Relaxed point defects in Y9Co8Al5Ga2 (Pm)

Each is one defect in a periodic cell, named by the atoms that it adds and removes. Nearby atoms may have rearranged, and its site needn't be the most stable one. Unless it was free, the lattice is the bulk crystal's, which may come from another functional.

One Y vacancy (Al20Co32Ga8Y35, net moment 0.8 μB), relaxed in r2SCAN:
95
Lattice="7.4034 -9.0911 0.0086 14.8068 0 0.0172 14.7755 -18.1821 13.5267" pbc="T T T"
Y 14.989 -9.091 0.333
Y 15.017 -4.576 0.33
Y 7.614 -4.515 0.321
Y 7.789 -9.091 0.709
Y 11.44 -9.091 1.126
Y 18.899 -9.091 1.06
Y 11.451 -4.576 1.114
Y 4.047 -4.515 1.105
Ga 6.089 -6.789 1.666
Ga 13.492 -2.302 1.675
Ga 13.424 -11.362 1.753
Ga 13.424 -6.821 1.753
Co 23.379 -11.572 1.942
Co 15.874 -11.318 1.937
Co 15.874 -6.864 1.937
Co 8.572 -6.61 1.925
Co 6.217 -4.591 2.933
Co 13.62 -4.5 2.942
Co 13.578 -9.091 2.96
Co 20.71 -9.091 3.015
Y 16.279 -9.091 3.414
Y 16.237 -13.511 3.462
Y 16.237 -4.671 3.462
Y 10.959 -11.258 3.834
Y 18.698 -11.296 3.821
Y 10.959 -6.924 3.834
Y 18.698 -6.886 3.821
Y 22.127 -11.051 4.495
Y 7.32 -7.131 4.477
Y 14.376 -11.305 4.695
Y 14.376 -6.877 4.695
Ga 12.658 -13.68 5.18
Ga 20.062 -13.594 5.189
Ga 12.504 -9.091 5.233
Ga 20.02 -9.091 5.359
Co 17.641 -13.681 5.626
Co 25.044 -13.592 5.635
Co 9.967 -9.091 5.56
Co 17.584 -9.091 5.652
Co 12.197 -11.381 6.35
Co 19.6 -15.892 6.358
Co 27.098 -15.919 6.427
Co 19.694 -11.355 6.418
Al 24.537 -15.886 6.547
Al 17.134 -11.387 6.538
Al 17.137 -15.918 6.686
Al 9.733 -11.355 6.677
Y 22.484 -18.182 7.21
Y 15.084 -13.697 7.164
Y 22.488 -13.576 7.173
Y 15.059 -18.182 7.288
Y 18.771 -18.182 7.988
Y 11.356 -13.655 7.993
Y 18.759 -13.618 8.001
Y 26.122 -18.182 8.051
Al 20.873 -15.89 8.463
Al 13.47 -11.383 8.455
Al 28.263 -20.456 8.594
Al 13.456 -15.908 8.577
Co 23.343 -20.47 8.791
Co 23.343 -15.894 8.791
Co 30.733 -20.446 8.885
Co 15.926 -15.918 8.868
Co 21.151 -18.182 9.681
Co 28.568 -18.182 9.734
Co 13.762 -13.646 9.682
Co 21.166 -13.627 9.69
Al 23.608 -18.182 10.035
Al 16.206 -13.653 10.032
Al 23.609 -13.62 10.04
Al 16.241 -18.182 10.059
Y 18.317 -20.459 10.506
Y 18.317 -15.905 10.506
Y 25.688 -20.458 10.552
Y 25.688 -15.906 10.552
Y 22.003 -20.453 11.301
Y 22.003 -15.911 11.301
Y 29.438 -20.41 11.416
Y 14.632 -15.954 11.398
Al 19.905 -22.73 11.781
Al 27.308 -22.726 11.79
Al 19.887 -18.182 11.787
Al 27.311 -18.182 11.799
Co 24.832 -22.734 12.178
Co 32.236 -22.722 12.187
Co 17.414 -18.182 12.213
Co 24.82 -18.182 12.172
Co 27.06 -25.008 13.033
Co 34.436 -24.978 13.042
Co 27.032 -20.477 13.033
Co 19.656 -20.447 13.024
Al 24.574 -24.999 13.359
Al 31.949 -25.006 13.398
Al 17.171 -20.456 13.35
Al 24.546 -20.45 13.389
